Relaxed crystal structures

CsCdTe2 (P21/c), relaxed in r2SCAN+rVV10:
{"group": "P2_1/c", "cell": {"a": 13.217, "b": 5.157, "c": 9.236, "beta": 89.78}, "sites": [["Cs", "4e", 0.2154, 0.704, 0.1265], ["Cd", "4e", 0.5171, 0.2499, 0.1249], ["Te", "4e", 0.3804, 0.2501, 0.3757], ["Te", "4e", 0.005, 0.1813, 0.1159]]}

Ba2CdTe4 (Pc), relaxed in r2SCAN+rVV10:
{"group": "Pc", "cell": {"a": 11.169, "b": 4.763, "c": 9.522, "beta": 89.95}, "sites": [["Ba", "2a", 0.238, 0.4903, 0.125], ["Ba", "2a", 0.7844, 0.0559, 0.8733], ["Cd", "2a", 0.5095, -0.0035, 0.1242], ["Te", "2a", 0.3624, -0.0035, 0.3745], ["Te", "2a", 0.6553, 0.5029, 0.6244], ["Te", "2a", 0.0124, 0.9811, 0.1217], ["Te", "2a", 0.011, 0.5934, 0.8764]]}

Zn4Ga2Te5 (I41/amd), relaxed in r2SCAN+rVV10:
{"group": "I4_1/amd", "origin": 1, "cell": {"a": 4.331, "c": 65.828}, "sites": [["Te", "4a", 0, 0, 0], ["Zn", "8e", 0, 0, 0.2729], ["Te", "8e", 0, 0, 0.5458], ["Zn", "8e", 0, 0, 0.8187], ["Te", "8e", 0, 0, 0.0916], ["Ga", "8e", 0, 0, 0.3673]]}

Zn2Ga2Te3 (I41/amd), relaxed in r2SCAN+rVV10:
{"group": "I4_1/amd", "origin": 1, "cell": {"a": 4.347, "c": 41.553}, "sites": [["Te", "4a", 0, 0, 0], ["Zn", "8e", 0, 0, 0.2862], ["Te", "8e", 0, 0, 0.5723], ["Ga", "8e", 0, 0, 0.8629]]}

Zn4In2Te5 (I41/amd), relaxed in r2SCAN+rVV10:
{"group": "I4_1/amd", "origin": 1, "cell": {"a": 4.413, "c": 68.808}, "sites": [["Te", "4a", 0, 0, 0], ["Zn", "8e", 0, 0, 0.2714], ["Te", "8e", 0, 0, 0.543], ["Zn", "8e", 0, 0, 0.8145], ["Te", "8e", 0, 0, 0.0862], ["In", "8e", 0, 0, 0.3632]]}

Zn4Al2Te5 (I41/amd), relaxed in r2SCAN+rVV10:
{"group": "I4_1/amd", "origin": 1, "cell": {"a": 4.354, "c": 66.225}, "sites": [["Te", "4a", 0, 0, 0], ["Zn", "8e", 0, 0, 0.2726], ["Te", "8e", 0, 0, 0.5453], ["Zn", "8e", 0, 0, 0.8179], ["Te", "8e", 0, 0, 0.0907], ["Al", "8e", 0, 0, 0.3659]]}

Zn9Ga4Te11 (Pmm2), relaxed in r2SCAN+rVV10:
{"group": "Pmm2", "cell": {"a": 4.312, "b": 12.9, "c": 12.109}, "sites": [["Ga", "1a", 0, 0, 0.005], ["Ga", "1c", 0.5, 0, 0.0898], ["Ga", "2g", 0, 0.1451, 0.8765], ["Te", "2g", 0, 0.3324, -0.0169], ["Zn", "2h", 0.5, 0.3302, 0.1103], ["Te", "2h", 0.5, 0.1637, 0.2357], ["Te", "1d", 0.5, 0.5, 0.2322], ["Zn", "2g", 0, 0.1659, 0.3594], ["Zn", "1b", 0, 0.5, 0.3577], ["Te", "1a", 0, 0, 0.4877], ["Te", "2g", 0, 0.3336, 0.4839], ["Zn", "1c", 0.5, 0, 0.613], ["Zn", "2h", 0.5, 0.335, 0.6081], ["Te", "2h", 0.5, 0.1694, 0.7367], ["Te", "1d", 0.5, 0.5, 0.735], ["Zn", "1b", 0, 0.5, 0.8591]]}

Zn3Ga2Te4 (Pmm2), relaxed in r2SCAN+rVV10:
{"group": "Pmm2", "cell": {"a": 4.324, "b": 12.942, "c": 18.125}, "sites": [["Ga", "2g", 0, 0.1663, 0.014], ["Te", "1b", 0, 0.5, -0.005], ["Ga", "2h", 0.5, 0.1642, 0.0704], ["Zn", "1d", 0.5, 0.5, 0.0817], ["Te", "1c", 0.5, 0, 0.1663], ["Te", "2h", 0.5, 0.3318, 0.1641], ["Zn", "1a", 0, 0, 0.248], ["Zn", "2g", 0, 0.3333, 0.2474], ["Te", "2g", 0, 0.1667, 0.332], ["Te", "1b", 0, 0.5, 0.331], ["Zn", "2h", 0.5, 0.1657, 0.415], ["Zn", "1d", 0.5, 0.5, 0.4137], ["Te", "1c", 0.5, 0, 0.5006], ["Te", "2h", 0.5, 0.3334, 0.4977], ["Zn", "1a", 0, 0, 0.5846], ["Zn", "2g", 0, 0.334, 0.5801], ["Te", "2g", 0, 0.1701, 0.6666], ["Te", "1b", 0, 0.5, 0.664], ["Ga", "2h", 0.5, 0.1484, 0.7606], ["Zn", "1d", 0.5, 0.5, 0.7459], ["Zn", "1c", 0.5, 0, 0.8398], ["Te", "2h", 0.5, 0.3364, 0.8315], ["Te", "1a", 0, 0, 0.9226], ["Ga", "2g", 0, 0.311, 0.9255]]}

Cd9Ga4Te11 (Pmm2), relaxed in r2SCAN+rVV10:
{"group": "Pmm2", "cell": {"a": 4.528, "b": 13.585, "c": 12.81}, "sites": [["Ga", "1a", 0, 0, 0.024], ["Ga", "1c", 0.5, 0, 0.0997], ["Ga", "2g", 0, 0.1426, 0.9025], ["Te", "2g", 0, 0.3246, -0.0042], ["Cd", "2h", 0.5, 0.3259, 0.1274], ["Te", "2h", 0.5, 0.1513, 0.2447], ["Te", "1d", 0.5, 0.5, 0.2476], ["Cd", "2g", 0, 0.1581, 0.3741], ["Cd", "1b", 0, 0.5, 0.3789], ["Te", "1a", 0, 0, 0.5163], ["Te", "2g", 0, 0.3276, 0.5008], ["Cd", "1c", 0.5, 0, 0.6466], ["Cd", "2h", 0.5, 0.326, 0.6308], ["Te", "2h", 0.5, 0.1684, 0.7756], ["Te", "1d", 0.5, 0.5, 0.7491], ["Cd", "1b", 0, 0.5, 0.8769]]}

Zn9Ga4Te11 (Pm), relaxed in r2SCAN+rVV10:
{"group": "Pm", "cell": {"a": 7.428, "b": 4.311, "c": 21.029, "beta": 89.78}, "sites": [["Ga", "1a", 0.0273, 0, 0.9932], ["Te", "1a", 0.3353, 0, 0.1662], ["Te", "1a", 0.6691, 0, 0.3335], ["Te", "1a", 0.0017, 0, 0.5007], ["Te", "1a", 0.3348, 0, 0.6672], ["Te", "1a", 0.6634, 0, 0.8349], ["Ga", "1b", 0.1389, 0.5, 0.9646], ["Zn", "1b", 0.5041, 0.5, 0.1223], ["Zn", "1b", 0.8365, 0.5, 0.2927], ["Zn", "1b", 0.1684, 0.5, 0.4592], ["Zn", "1b", 0.5013, 0.5, 0.6258], ["Zn", "1b", 0.8334, 0.5, 0.7936], ["Te", "1b", 0.4998, 0.5, 0.9967], ["Te", "1b", 0.8387, 0.5, 0.167], ["Te", "1b", 0.1701, 0.5, 0.3337], ["Te", "1b", 0.5022, 0.5, 0.5005], ["Te", "1b", 0.8342, 0.5, 0.6681], ["Te", "1b", 0.1671, 0.5, 0.8345], ["Ga", "1a", 0.0031, 0, 0.1085], ["Ga", "1a", 0.7104, 0, 0.9641], ["Zn", "1a", 0.3356, 0, 0.2916], ["Zn", "1a", 0.6684, 0, 0.4589], ["Zn", "1a", 0.0007, 0, 0.6262], ["Zn", "1a", 0.3291, 0, 0.7925]]}

Zn9Ga4Te11 (Pm), relaxed in r2SCAN:
{"group": "Pm", "cell": {"a": 7.455, "b": 4.326, "c": 21.232, "beta": 89.85}, "sites": [["Ga", "1a", 0.0273, 0, 0.9932], ["Ga", "1b", 0.1382, 0.5, 0.9641], ["Ga", "1a", 0.7097, 0, 0.9641], ["Te", "1b", 0.4991, 0.5, 0.997], ["Ga", "1a", 0.0041, 0, 0.108], ["Zn", "1b", 0.5045, 0.5, 0.1217], ["Te", "1a", 0.336, 0, 0.1658], ["Te", "1b", 0.8394, 0.5, 0.1664], ["Zn", "1a", 0.3361, 0, 0.291], ["Zn", "1b", 0.8361, 0.5, 0.2919], ["Te", "1a", 0.0022, 0, 0.3332], ["Te", "1b", 0.5015, 0.5, 0.333], ["Zn", "1a", 0.0008, 0, 0.458], ["Zn", "1b", 0.5005, 0.5, 0.4577], ["Te", "1a", 0.6662, 0, 0.4995], ["Te", "1b", 0.1665, 0.5, 0.4997], ["Zn", "1a", 0.6661, 0, 0.6248], ["Zn", "1b", 0.1661, 0.5, 0.625], ["Te", "1a", -0.0006, 0, 0.6666], ["Te", "1b", 0.4999, 0.5, 0.6671], ["Zn", "1a", 0.9995, 0, 0.7918], ["Zn", "1b", 0.4973, 0.5, 0.7923], ["Te", "1a", 0.6639, 0, 0.8345], ["Te", "1b", 0.164, 0.5, 0.8338]]}

Zn9Ga4Te11 (Cm), relaxed in r2SCAN:
{"group": "Cm", "cell": {"a": 22.337, "b": 4.325, "c": 14.192, "beta": 89.84}, "sites": [["Ga", "2a", 0.009, 0, 0.9898], ["Ga", "2a", 0.5463, 0, 0.9461], ["Ga", "2a", 0.9032, 0, 0.9444], ["Te", "2a", 0.6657, 0, 0.9979], ["Zn", "2a", 0.2203, 0, 0.9355], ["Te", "2a", 0.3329, 0, 0.9966], ["Ga", "2a", 0.0004, 0, 0.1625], ["Zn", "2a", 0.6659, 0, 0.1845], ["Zn", "2a", 0.3339, 0, 0.1841], ["Te", "2a", 0.8899, 0, 0.2491], ["Te", "2a", 0.5541, 0, 0.2515], ["Te", "2a", 0.2221, 0, 0.2479], ["Zn", "2a", 0.8892, 0, 0.4369], ["Zn", "2a", 0.5552, 0, 0.4388], ["Zn", "2a", 0.2221, 0, 0.435], ["Te", "2a", -0.0002, 0, 0.5009], ["Te", "2a", 0.667, 0, 0.4988], ["Te", "2a", 0.3334, 0, 0.4993], ["Zn", "2a", 0.0001, 0, 0.6883], ["Zn", "2a", 0.6657, 0, 0.6859], ["Zn", "2a", 0.3325, 0, 0.6868], ["Te", "2a", 0.8877, 0, 0.7508], ["Te", "2a", 0.555, 0, 0.7507], ["Te", "2a", 0.2211, 0, 0.7487]]}

Zn9Ga4Te11 (Pm), relaxed in r2SCAN+rVV10:
{"group": "Pm", "cell": {"a": 7.414, "b": 4.302, "c": 21.253, "beta": 96.52}, "sites": [["Ga", "1a", 0.025, 0, 0.9932], ["Ga", "1b", 0.1268, 0.5, 0.9645], ["Ga", "1a", 0.6982, 0, 0.9641], ["Te", "1b", 0.4985, 0.5, 0.9966], ["Ga", "1a", 0.0399, 0, 0.108], ["Zn", "1b", 0.5454, 0.5, 0.1216], ["Te", "1a", 0.3913, 0, 0.1657], ["Te", "1b", 0.8952, 0.5, 0.1666], ["Zn", "1a", 0.4334, 0, 0.2909], ["Zn", "1b", 0.9336, 0.5, 0.292], ["Te", "1a", 0.1137, 0, 0.3336], ["Te", "1b", 0.6126, 0.5, 0.3332], ["Zn", "1a", 0.1551, 0, 0.4588], ["Zn", "1b", 0.6546, 0.5, 0.4584], ["Te", "1a", 0.5028, 0, 0.5008], ["Te", "1b", 0.0022, 0.5, 0.5007], ["Zn", "1a", 0.5431, 0, 0.6259], ["Zn", "1b", 0.0421, 0.5, 0.6258], ["Te", "1a", 0.2223, 0, 0.6676], ["Te", "1b", 0.7223, 0.5, 0.6685], ["Zn", "1a", 0.2595, 0, 0.7927], ["Zn", "1b", 0.7643, 0.5, 0.7939], ["Te", "1a", 0.6081, 0, 0.8354], ["Te", "1b", 0.1118, 0.5, 0.8351]]}
